Relaxed structures from a DFT study of N on O's site in amorphous In-Ga-Zn oxide (In:Ga:Zn = 3:1:2)

They can include metastable forms and reference structures, such as a clean host or a free molecule. Learned potentials proposed many of the starting structures, and made any amorphous part.

A periodic cell (Ga12In36NO95Zn24, charge +1), relaxed in r2SCAN:
168
Lattice="13.0442 0 0 0 13.0442 0 0 0 13.0442" pbc="T T T"
O 11.812 10.007 0.075
O 3.336 0.086 0.223
O 8.958 9.598 0.217
O 5.878 1.473 0.332
O 8.828 1.691 0.513
In 2.259 11.317 0.527
Ga 12.166 1.424 0.827
O 9.666 4.199 0.847
O 1.374 8.076 0.763
In 7.517 0.137 0.906
O 0.886 1.783 0.935
O 8.364 6.813 1.076
In 10.282 11.196 1.053
O 6.422 4.421 1.228
O 11.736 12.743 1.221
O 3.748 5.67 1.31
In 10.324 6.094 1.442
Ga 8.033 8.566 1.43
O 6.172 8.925 1.464
O 3.425 2.494 1.607
O 4.199 11.189 1.573
Zn 5.421 6.957 1.698
In 12.865 9.122 1.79
In 4.479 0.589 1.943
Ga 9.47 2.702 1.919
Zn 4.532 4.022 2.078
O 8.69 11.962 2.114
O 11.273 2.316 2.292
In 2.303 6.961 2.253
O 11.389 7.692 2.271
O 1.165 11.035 2.321
O 6.333 0.184 2.79
O 11.362 10.384 2.791
In 1.801 2.03 2.863
O 4.01 7.949 3.03
In 4.683 9.904 3.029
O 8.546 8.985 3.129
In 12.415 12.149 3.103
O 8.303 2.749 3.292
O 0.639 3.76 3.341
In 7.333 4.638 3.321
N 10.939 5.221 3.425
O 6.319 6.483 3.404
O 0.838 8.047 3.498
O 5.535 3.449 3.63
Ga 11.83 3.532 3.611
O 0.7 0.526 3.827
O 3.358 0.611 3.805
O 9.507 5.505 3.809
O 2.749 5.678 3.908
In 7.811 11.533 3.887
Zn 2.236 12.026 3.871
Zn 10.246 9.364 4.036
In 12.159 6.901 4.122
In 6.743 1.661 4.257
In 7.03 8.201 4.346
O 6.25 10.229 4.317
O 3.329 10.48 4.516
Ga 1.607 4.522 4.748
Zn 1.768 9.248 4.74
O 11.325 12.731 4.766
In 3.996 6.96 5.016
O 7.858 0.107 5.194
O 2.775 3.212 5.301
Zn 4.715 3.905 5.317
O 11.434 8.462 5.319
O 9.154 10.546 5.284
O 11.896 2.963 5.359
O 7.487 4.411 5.588
O 0.903 10.816 5.65
In 12.593 1.057 5.696
O 0.381 5.566 5.711
Zn 8.876 5.754 5.719
O 5.417 8.25 5.897
In 3.426 1.298 6.042
O 5.477 2.111 5.962
O 8.055 7.592 6.012
O 2.568 8.082 6.05
In 4.524 10.186 6.31
O 4.797 5.533 6.401
In 10.237 12.126 6.377
Zn 12.585 9.709 6.533
O 1.382 0.645 6.556
Zn 12.064 4.425 6.638
O 10.536 5.726 6.738
O 3.608 12.154 6.728
Zn 1.232 6.964 6.909
Ga 1.721 11.887 6.915
Zn 7.242 12.588 6.939
In 8.216 9.643 7.001
Zn 11.02 7.569 7.117
In 7.061 3.165 7.221
O 6.339 10.926 7.166
O 11.163 0.766 7.348
In 6.368 6.974 7.409
O 12.857 8.095 7.632
O 11.79 11.117 7.612
O 7.524 1.197 7.795
O 8.994 11.491 7.915
Zn 10.239 2.221 8.007
O 9.786 8.669 8.062
O 3.631 1.515 8.243
Zn 4.035 5.289 8.195
O 8.889 3.5 8.322
O 8.083 6.057 8.307
O 11.522 3.83 8.419
Ga 9.887 5.067 8.403
O 2.29 6.373 8.406
O 4.017 9.739 8.387
O 7.143 8.666 8.602
Zn 3.827 12.723 8.609
O 1.511 11.79 8.735
Zn 12.564 12.628 8.75
O 5.963 4.06 8.783
Zn 3.308 7.988 8.858
O 5.006 6.883 9.111
O 3.092 3.957 9.229
In 10.477 10.387 9.152
O 0.086 1.304 9.34
In 5.867 10.34 9.258
Ga 8.676 7.653 9.432
In 1.972 2.063 9.468
O 10.275 6.474 9.585
Zn 0.117 8.143 9.552
In 7.73 0.666 9.729
Zn 7.29 4.99 9.875
In 4.728 2.907 10.02
O 7.263 11.747 9.998
In 1.713 5.307 10.183
O 1.907 8.71 10.167
O 4.32 11.827 10.199
In 12.164 2.831 10.314
In 2.489 10.698 10.302
O 9.492 1.483 10.443
O 13.019 6.399 10.438
O 11.902 9.347 10.422
O 11.371 12.062 10.351
O 9.163 9.28 10.55
O 6.099 1.481 10.648
O 0.992 3.462 10.842
O 7.703 6.692 10.841
Zn 5.908 7.5 10.783
Ga 11.362 5.918 10.973
O 3.282 1.609 11.087
O 10.854 4.177 11.109
O 6.129 9.419 11.214
Ga 10.463 0.213 11.422
Zn 12.581 10.878 11.49
O 2.848 6.335 11.588
In 7.934 10.667 11.634
O 7.555 4.002 11.7
In 4.878 0.189 11.757
O 1.237 11.576 11.772
O 4.761 3.928 11.951
In 10.569 8.7 12.02
In 9.411 3.078 12.054
Zn 2.187 8.112 12.052
O 11.447 1.636 12.163
O 3.264 9.828 12.317
O 9.317 12.177 12.37
Ga 4.178 5.572 12.531
O 10.905 6.767 12.524
Zn 7.445 5.863 12.718
O 5.588 6.77 12.655
O 6.369 11.827 12.735
Zn 2.432 1.87 12.823
Ga 6.251 3.222 12.861
In 5.194 10.048 12.994

A periodic cell (Ga12In36NO95Zn24, charge +1), relaxed in HSE06:
168
Lattice="13.0442 0 0 0 13.0442 0 0 0 13.0442" pbc="T T T"
O 11.791 10.001 0.088
O 3.346 0.075 0.23
O 8.949 9.597 0.214
O 5.874 1.486 0.302
O 8.818 1.689 0.526
In 2.282 11.301 0.536
Ga 12.136 1.417 0.829
O 9.671 4.194 0.845
O 1.392 8.089 0.781
In 7.495 0.147 0.911
O 0.858 1.772 0.92
O 8.388 6.82 1.054
In 10.262 11.191 1.06
O 6.402 4.42 1.249
O 11.702 12.745 1.242
O 3.75 5.692 1.313
In 10.329 6.085 1.433
Ga 8.036 8.563 1.432
O 6.175 8.919 1.451
O 3.398 2.504 1.602
O 4.204 11.159 1.572
Zn 5.437 6.948 1.698
In 12.862 9.106 1.779
In 4.468 0.631 1.93
Ga 9.455 2.71 1.924
Zn 4.511 4.032 2.09
O 8.651 11.941 2.102
O 11.417 7.664 2.246
O 11.26 2.331 2.288
In 2.317 6.977 2.267
O 1.172 11.038 2.313
O 6.306 0.23 2.761
In 1.769 2.005 2.829
O 11.364 10.371 2.778
In 4.692 9.89 3.029
O 4.019 7.946 3.054
O 8.555 8.959 3.132
In 12.419 12.127 3.09
O 8.274 2.755 3.282
In 7.312 4.63 3.34
O 0.653 3.729 3.359
N 10.936 5.228 3.428
O 6.364 6.492 3.39
O 0.837 8.041 3.493
O 5.515 3.459 3.645
Ga 11.835 3.542 3.604
O 0.677 0.519 3.8
O 3.332 0.631 3.772
O 9.531 5.471 3.822
Zn 2.26 12.024 3.848
O 2.751 5.681 3.913
In 7.825 11.534 3.896
Zn 10.249 9.37 4.044
In 12.157 6.903 4.103
In 6.713 1.672 4.248
In 7.035 8.203 4.348
O 6.268 10.228 4.288
O 3.352 10.478 4.518
Zn 1.789 9.238 4.743
Ga 1.621 4.514 4.751
O 11.354 12.675 4.777
In 3.985 6.966 5.037
O 7.809 0.116 5.158
O 11.88 2.943 5.342
Zn 4.715 3.91 5.347
O 11.441 8.446 5.313
O 9.156 10.557 5.29
O 2.782 3.239 5.376
O 7.48 4.394 5.59
In 12.589 1.046 5.662
O 0.381 5.543 5.704
Zn 8.865 5.749 5.723
O 0.921 10.781 5.676
O 5.413 8.264 5.883
O 5.472 2.108 5.968
O 8.047 7.608 6.014
In 3.41 1.315 6.064
O 2.544 8.047 6.05
In 4.566 10.222 6.298
O 4.808 5.559 6.412
In 10.299 12.082 6.402
O 1.369 0.623 6.514
Zn 12.05 4.411 6.617
Zn 12.61 9.686 6.559
O 10.53 5.718 6.74
O 3.614 12.172 6.709
Zn 1.217 6.932 6.918
Ga 1.735 11.882 6.901
Zn 7.276 12.6 6.92
In 8.232 9.647 7.01
Zn 11.017 7.562 7.111
In 7.062 3.157 7.225
O 6.372 10.934 7.156
O 11.181 0.756 7.327
In 6.366 7.007 7.41
O 12.85 8.073 7.648
O 11.822 11.101 7.646
O 7.561 1.2 7.793
O 9.034 11.47 7.911
Zn 10.246 2.225 7.958
O 9.793 8.667 8.07
O 3.577 1.518 8.246
Zn 4.039 5.31 8.209
O 8.893 3.502 8.297
O 8.073 6.067 8.294
O 11.516 3.815 8.413
Ga 9.888 5.059 8.397
O 2.289 6.383 8.424
O 4.058 9.75 8.35
O 7.152 8.682 8.6
Zn 3.74 12.719 8.622
O 1.574 11.815 8.734
O 5.971 4.035 8.791
Zn 3.311 8.014 8.834
Zn 12.573 12.648 8.764
O 5.013 6.905 9.102
In 10.492 10.373 9.167
O 3.105 3.977 9.256
In 5.875 10.356 9.25
O 0.096 1.322 9.356
Ga 8.677 7.649 9.423
In 1.969 2.101 9.483
O 10.26 6.451 9.589
Zn 0.121 8.143 9.571
In 7.708 0.671 9.726
Zn 7.289 4.994 9.861
In 4.723 2.92 10.039
O 7.275 11.748 9.988
In 1.717 5.329 10.193
O 1.921 8.732 10.166
O 4.305 11.827 10.206
In 12.161 2.841 10.312
In 2.487 10.708 10.335
O 13.012 6.392 10.442
O 11.9 9.346 10.441
O 11.371 12.066 10.356
O 9.447 1.472 10.478
O 6.057 1.456 10.605
O 9.171 9.281 10.555
O 0.977 3.492 10.818
O 7.699 6.694 10.823
Zn 5.918 7.521 10.78
Ga 11.356 5.91 10.974
O 3.268 1.619 11.091
O 10.851 4.166 11.118
O 6.133 9.442 11.21
Ga 10.446 0.21 11.421
Zn 12.562 10.885 11.516
O 2.842 6.333 11.606
In 7.939 10.673 11.626
O 7.559 4 11.713
In 4.865 0.192 11.75
O 1.236 11.543 11.802
O 4.766 3.94 11.955
In 10.56 8.7 12.028
In 9.406 3.07 12.062
Zn 2.207 8.12 12.06
O 11.433 1.626 12.161
O 3.287 9.831 12.323
O 9.326 12.158 12.372
Ga 4.181 5.58 12.538
O 10.901 6.771 12.516
O 5.595 6.763 12.643
Zn 7.457 5.879 12.698
O 6.37 11.842 12.724
Zn 2.422 1.859 12.827
Ga 6.248 3.242 12.874
In 5.213 10.063 12.996

A periodic cell (Ga12In36NO95Zn24, net moment 1 μB), relaxed in r2SCAN:
168
Lattice="13.0442 0 0 0 13.0442 0 0 0 13.0442" pbc="T T T"
O 11.768 9.993 0.086
O 3.345 0.089 0.18
O 8.922 9.656 0.21
O 5.921 1.491 0.264
In 2.227 11.351 0.542
O 8.908 1.699 0.56
O 1.228 8.013 0.743
Ga 12.183 1.418 0.792
In 7.548 0.171 0.896
O 0.912 1.751 0.907
O 9.62 4.243 0.934
O 8.244 6.91 1.038
In 10.274 11.228 1.042
O 11.768 12.737 1.185
O 6.349 4.461 1.254
O 3.675 5.656 1.296
Ga 7.956 8.652 1.404
O 6.101 8.98 1.448
O 3.479 2.466 1.559
O 4.19 11.251 1.589
In 10.106 6.143 1.743
Zn 5.313 7.016 1.684
In 12.784 9.111 1.812
In 4.519 0.556 1.904
Ga 9.502 2.732 1.986
Zn 4.477 4.045 2.129
O 8.707 12.003 2.117
In 2.228 6.946 2.232
O 11.33 2.3 2.277
O 1.156 11.032 2.323
O 11.182 7.843 2.481
O 6.361 0.228 2.755
In 1.881 1.9 2.805
O 11.34 10.445 2.791
O 3.873 8.043 2.926
In 4.69 9.933 3.022
O 8.458 9.119 3.102
In 12.414 12.17 3.096
N 11.521 5.209 3.182
O 8.307 2.79 3.329
In 7.247 4.701 3.323
O 0.88 3.591 3.428
Ga 12.07 3.468 3.541
O 5.991 6.526 3.505
O 0.818 8.081 3.481
O 8.911 5.934 3.636
O 5.512 3.456 3.665
O 0.74 0.473 3.842
O 3.4 0.614 3.796
O 2.754 5.673 3.885
Zn 10.273 9.242 3.94
In 7.874 11.439 3.881
Zn 2.243 12.023 3.887
In 12.236 6.91 4.189
In 6.792 1.654 4.26
In 7.064 8.133 4.324
O 6.241 10.224 4.339
O 3.34 10.504 4.52
Zn 1.814 9.233 4.735
Ga 1.724 4.49 4.825
O 11.345 12.757 4.776
In 4.093 6.946 4.906
O 7.887 0.051 5.159
O 11.917 2.965 5.303
O 9.226 10.497 5.284
Zn 4.84 3.916 5.418
O 11.46 8.454 5.354
O 2.905 3.298 5.557
O 7.473 4.397 5.644
Zn 8.871 5.781 5.587
In 12.591 1.071 5.731
O 0.433 5.51 5.749
O 0.93 10.778 5.69
O 5.424 8.27 5.896
O 5.556 2.058 5.996
O 8.05 7.632 6.038
O 2.593 7.995 5.972
In 3.47 1.312 6.071
In 4.585 10.215 6.276
O 4.831 5.582 6.434
In 10.257 12.107 6.369
O 1.393 0.652 6.555
Zn 12.045 4.403 6.612
Zn 12.598 9.691 6.561
O 10.501 5.714 6.694
O 3.624 12.176 6.725
Zn 1.256 6.957 6.893
Ga 1.74 11.891 6.913
Zn 7.305 12.608 6.928
In 8.229 9.635 6.993
Zn 11.009 7.557 7.117
O 6.364 10.969 7.176
In 7.105 3.164 7.261
O 11.13 0.784 7.357
In 6.359 6.986 7.412
O 11.815 11.12 7.633
O 12.859 8.061 7.651
O 7.769 1.212 7.761
O 9.018 11.474 7.916
Zn 10.125 2.178 8.085
O 9.795 8.661 8.082
Zn 3.996 5.327 8.181
O 3.638 1.515 8.264
O 8.089 6.095 8.319
O 4.016 9.755 8.348
O 11.488 3.834 8.398
Ga 9.886 5.099 8.403
O 2.263 6.409 8.44
O 8.857 3.554 8.468
O 7.137 8.688 8.609
Zn 3.78 12.712 8.63
O 1.552 11.833 8.745
O 5.971 4.065 8.79
Zn 12.556 12.641 8.756
Zn 3.299 8.022 8.855
O 4.982 6.909 9.117
O 3.072 3.986 9.222
In 5.854 10.345 9.242
In 10.48 10.379 9.163
O 0.075 1.323 9.318
In 1.961 2.088 9.446
Ga 8.664 7.659 9.441
O 10.269 6.473 9.638
Zn 0.087 8.12 9.572
In 7.751 0.665 9.718
Zn 7.331 4.971 9.866
In 4.714 2.933 10.002
O 7.246 11.76 9.987
In 1.676 5.326 10.19
O 1.882 8.73 10.175
O 4.298 11.809 10.218
In 12.135 2.856 10.282
In 2.455 10.712 10.336
O 9.5 1.508 10.441
O 11.878 9.332 10.449
O 11.367 12.064 10.357
O 6.069 1.458 10.536
O 12.986 6.415 10.533
O 9.144 9.287 10.561
O 0.968 3.472 10.819
O 7.666 6.701 10.839
Zn 5.874 7.513 10.782
O 3.279 1.63 11.063
Ga 11.319 5.944 11.09
O 10.857 4.185 11.155
O 6.096 9.441 11.214
Ga 10.466 0.234 11.415
Zn 12.552 10.858 11.512
O 2.81 6.349 11.591
In 7.913 10.688 11.624
In 4.892 0.209 11.723
O 7.548 4.019 11.735
O 1.195 11.595 11.787
O 4.746 3.947 11.937
O 11.47 1.644 12.138
In 9.414 3.127 12.128
Zn 2.106 8.108 12.066
In 10.517 8.672 12.051
O 3.2 9.825 12.365
O 9.295 12.217 12.357
Ga 4.138 5.579 12.53
Zn 7.405 5.909 12.697
O 5.529 6.796 12.66
O 10.824 6.765 12.654
O 6.363 11.851 12.735
Zn 2.46 1.882 12.799
Ga 6.221 3.272 12.887
In 5.145 10.101 12.975

A periodic cell (Ga12In36NO95Zn24, net moment 1 μB), relaxed in HSE06:
168
Lattice="13.0442 0 0 0 13.0442 0 0 0 13.0442" pbc="T T T"
O 11.745 9.986 0.094
O 3.352 0.081 0.181
O 5.917 1.503 0.239
O 8.91 9.655 0.205
In 2.248 11.342 0.549
O 8.895 1.699 0.575
Ga 12.163 1.412 0.8
O 1.233 8.02 0.754
In 7.53 0.18 0.903
O 0.891 1.742 0.908
O 9.626 4.238 0.941
O 8.256 6.917 1.032
In 10.255 11.225 1.05
O 11.736 12.739 1.208
O 6.336 4.462 1.261
O 3.676 5.679 1.296
Ga 7.956 8.654 1.406
O 6.102 8.983 1.438
O 3.461 2.472 1.556
O 4.2 11.245 1.591
Zn 5.315 7.021 1.688
In 10.087 6.131 1.768
In 12.766 9.085 1.797
In 4.506 0.579 1.891
Ga 9.488 2.735 1.996
Zn 4.465 4.051 2.126
O 8.664 11.972 2.105
In 2.239 6.965 2.238
O 11.318 2.311 2.279
O 1.171 11.046 2.317
O 11.189 7.819 2.479
O 6.338 0.278 2.727
In 1.864 1.889 2.791
O 11.347 10.429 2.775
O 3.872 8.056 2.938
In 4.697 9.934 3.022
O 8.461 9.09 3.107
In 12.422 12.146 3.082
N 11.542 5.208 3.189
O 8.287 2.792 3.329
In 7.229 4.7 3.328
O 0.887 3.573 3.436
Ga 12.08 3.46 3.54
O 5.99 6.54 3.512
O 0.817 8.083 3.469
O 8.892 5.905 3.633
O 5.502 3.472 3.666
O 0.718 0.473 3.818
O 3.379 0.62 3.76
O 2.753 5.683 3.88
Zn 10.28 9.232 3.939
In 7.89 11.434 3.893
Zn 2.263 12.022 3.863
In 12.253 6.915 4.179
In 6.767 1.665 4.25
In 7.059 8.136 4.328
O 6.256 10.22 4.313
O 3.365 10.507 4.527
Zn 1.839 9.227 4.734
Ga 1.735 4.49 4.817
O 11.373 12.7 4.782
In 4.096 6.949 4.909
O 7.839 0.055 5.126
O 11.917 2.943 5.296
O 9.23 10.497 5.287
Zn 4.845 3.923 5.428
O 11.473 8.436 5.353
O 2.905 3.306 5.569
O 7.449 4.375 5.648
Zn 8.847 5.764 5.586
In 12.601 1.049 5.691
O 0.439 5.497 5.743
O 0.955 10.747 5.719
O 5.419 8.281 5.888
O 5.537 2.058 5.986
O 8.036 7.639 6.039
O 2.582 7.963 5.959
In 3.459 1.33 6.094
In 4.615 10.234 6.274
O 4.834 5.599 6.441
In 10.318 12.056 6.387
O 1.393 0.63 6.518
Zn 12.044 4.398 6.598
Zn 12.626 9.668 6.586
O 10.492 5.703 6.688
O 3.637 12.19 6.721
Zn 1.256 6.938 6.904
Ga 1.761 11.886 6.908
Zn 7.327 12.603 6.907
In 8.244 9.63 6.998
Zn 11.01 7.545 7.113
O 6.394 10.957 7.166
O 11.164 0.762 7.33
In 7.102 3.149 7.264
In 6.356 7.009 7.411
O 12.857 8.04 7.665
O 11.837 11.098 7.661
O 7.721 1.199 7.771
O 9.052 11.452 7.904
Zn 10.193 2.203 8.001
O 9.8 8.652 8.088
Zn 3.995 5.348 8.192
O 3.591 1.524 8.271
O 8.075 6.088 8.315
O 4.056 9.765 8.328
O 8.887 3.528 8.391
O 11.5 3.825 8.396
Ga 9.878 5.089 8.389
O 2.267 6.422 8.46
O 7.148 8.692 8.607
Zn 3.737 12.719 8.641
O 1.586 11.842 8.744
O 5.984 4.036 8.802
Zn 12.563 12.656 8.772
Zn 3.31 8.044 8.853
O 4.994 6.924 9.114
O 3.081 4.004 9.244
In 5.873 10.359 9.235
In 10.488 10.366 9.173
O 0.082 1.343 9.337
Ga 8.666 7.652 9.432
In 1.957 2.12 9.468
O 10.253 6.444 9.636
Zn 0.092 8.124 9.59
In 7.731 0.683 9.721
Zn 7.305 4.993 9.868
In 4.706 2.942 10.016
O 7.264 11.767 9.977
In 1.679 5.346 10.2
O 1.896 8.755 10.179
O 4.287 11.814 10.226
In 12.138 2.867 10.294
In 2.455 10.728 10.36
O 11.358 12.071 10.362
O 6.032 1.442 10.51
O 9.449 1.505 10.497
O 12.976 6.408 10.528
O 11.872 9.334 10.461
O 9.149 9.292 10.563
O 0.959 3.501 10.807
O 7.664 6.711 10.83
Zn 5.886 7.542 10.784
O 3.267 1.644 11.072
Ga 11.312 5.938 11.089
O 10.854 4.175 11.169
O 6.1 9.469 11.211
Ga 10.449 0.236 11.421
Zn 12.53 10.867 11.531
O 2.806 6.352 11.606
In 7.919 10.7 11.618
In 4.882 0.216 11.72
O 7.554 4.024 11.747
O 1.194 11.561 11.813
O 4.753 3.965 11.935
O 11.466 1.633 12.142
In 9.408 3.123 12.142
Zn 2.125 8.122 12.075
In 10.504 8.674 12.053
O 3.224 9.833 12.378
O 9.305 12.2 12.366
Ga 4.142 5.59 12.534
O 10.818 6.774 12.639
Zn 7.41 5.923 12.69
O 5.532 6.799 12.652
O 6.365 11.868 12.724
Zn 2.452 1.879 12.812
Ga 6.22 3.286 12.889
In 5.163 10.122 12.977

A periodic cell (Ga12In36NO95Zn24, charge -1), relaxed in r2SCAN:
168
Lattice="13.0442 0 0 0 13.0442 0 0 0 13.0442" pbc="T T T"
O 11.766 10.001 0.107
O 3.427 0.091 0.246
O 5.941 1.517 0.297
O 8.922 9.633 0.263
O 9.015 1.684 0.453
In 2.257 11.372 0.598
O 1.196 7.991 0.732
Ga 12.237 1.391 0.783
O 9.607 4.298 0.824
O 0.97 1.664 0.927
In 7.583 0.251 0.963
O 6.22 4.516 1.1
O 8.211 6.889 1.087
In 10.264 11.223 1.074
O 3.592 5.663 1.246
O 11.738 12.747 1.247
Ga 7.947 8.649 1.462
O 6.098 8.998 1.473
O 3.487 2.472 1.608
Zn 5.203 7.101 1.632
O 4.206 11.242 1.663
Ga 9.616 2.771 1.845
In 10.097 6.099 1.776
In 12.771 9.079 1.825
In 4.601 0.605 2.002
O 8.69 11.998 2.146
O 11.407 2.379 2.21
Zn 4.346 4.112 2.189
In 2.176 6.93 2.243
O 1.133 10.996 2.33
O 11.195 7.755 2.421
In 1.876 1.903 2.846
O 11.325 10.405 2.81
O 6.476 0.41 2.864
O 3.808 8.076 2.871
O 8.292 2.899 3.031
In 7.138 4.727 2.976
In 4.754 9.902 3.095
In 12.428 12.131 3.125
O 8.383 9.1 3.185
O 0.874 3.657 3.341
O 5.856 6.493 3.415
Ga 12.066 3.56 3.545
O 0.759 8.008 3.505
N 11.065 5.109 3.579
O 5.526 3.534 3.653
O 8.556 6.035 3.696
O 3.413 0.609 3.82
O 0.776 0.431 3.853
O 2.809 5.615 3.852
In 7.799 11.593 3.938
Zn 2.283 11.999 3.877
Zn 10.196 9.354 4.026
In 12.127 6.838 4.177
In 7.333 7.685 4.326
In 7.054 1.889 4.412
O 3.285 10.457 4.518
O 6.087 10.614 4.453
Ga 1.712 4.485 4.797
Zn 1.799 9.177 4.754
O 11.379 12.744 4.796
In 4.129 6.942 4.863
Zn 9.497 4.883 4.982
O 8.059 0.175 5.259
O 12.058 2.948 5.308
O 11.387 8.454 5.322
O 9.197 10.614 5.292
Zn 4.771 3.889 5.394
O 2.869 3.238 5.49
O 7.986 3.651 5.547
O 0.444 5.478 5.748
O 0.905 10.698 5.738
In 12.625 1.048 5.752
O 5.471 8.297 5.762
O 2.592 7.904 5.943
O 5.549 2.101 6.027
In 3.501 1.272 6.071
O 8.08 7.815 6.176
In 4.691 10.287 6.204
O 4.948 5.563 6.391
In 10.197 12.207 6.377
O 1.413 0.603 6.576
O 10.47 5.621 6.638
Zn 12.523 9.661 6.577
Zn 12.08 4.372 6.65
O 3.631 12.168 6.707
Zn 1.216 6.945 6.882
Ga 1.748 11.831 6.907
Zn 10.834 7.524 7.009
In 8.215 9.732 7.021
Zn 7.293 12.683 6.956
In 7.11 3.162 7.333
O 6.384 11.056 7.254
O 11.101 0.835 7.362
In 6.384 7.123 7.399
O 12.77 8.001 7.616
O 11.808 11.148 7.635
O 7.772 1.231 7.861
O 9.035 11.519 7.979
Zn 10.08 2.211 8.134
O 9.796 8.689 8.111
Zn 4.065 5.346 8.159
O 3.664 1.481 8.289
Ga 9.808 5.13 8.344
O 8.042 6.121 8.324
O 4.064 9.76 8.274
O 11.45 3.807 8.405
O 2.293 6.423 8.403
O 8.808 3.591 8.633
Zn 3.708 12.657 8.64
O 7.136 8.752 8.682
Zn 12.533 12.651 8.735
O 5.929 4.09 8.779
Zn 3.29 8.062 8.784
O 1.624 11.826 8.757
O 3.071 3.98 9.147
O 4.99 6.95 9.081
In 10.495 10.394 9.18
O 0.09 1.312 9.286
In 5.832 10.38 9.279
In 1.967 2.076 9.44
Ga 8.66 7.689 9.452
Zn 0.064 8.121 9.527
O 10.232 6.455 9.626
In 7.763 0.653 9.796
In 4.687 2.893 9.947
Zn 7.314 5.001 9.851
In 1.684 5.333 10.129
O 7.218 11.777 10.071
O 1.874 8.744 10.156
In 12.15 2.839 10.267
O 4.29 11.801 10.253
In 2.437 10.718 10.406
O 11.39 12.069 10.367
O 9.533 1.503 10.463
O 12.98 6.409 10.482
O 11.9 9.341 10.465
O 6.097 1.51 10.611
O 9.157 9.305 10.599
O 0.984 3.479 10.771
Zn 5.855 7.561 10.761
O 7.643 6.737 10.851
O 3.28 1.599 11.073
Ga 11.315 5.942 11.055
O 10.922 4.17 11.198
O 6.077 9.473 11.266
Ga 10.501 0.23 11.453
O 2.796 6.359 11.545
Zn 12.558 10.869 11.538
O 7.502 4.044 11.696
In 7.914 10.681 11.678
In 4.924 0.201 11.754
O 1.194 11.624 11.849
O 4.684 3.95 11.865
In 9.366 3.163 12.018
O 11.586 1.589 12.109
Zn 2.086 8.102 12.058
In 10.533 8.673 12.069
O 3.19 9.832 12.401
O 9.336 12.186 12.368
Ga 4.111 5.582 12.498
O 5.474 6.836 12.637
O 10.808 6.755 12.622
Zn 7.365 5.961 12.681
Zn 2.516 1.849 12.835
Ga 6.155 3.266 12.79
O 6.393 11.884 12.808
In 5.136 10.147 13.027
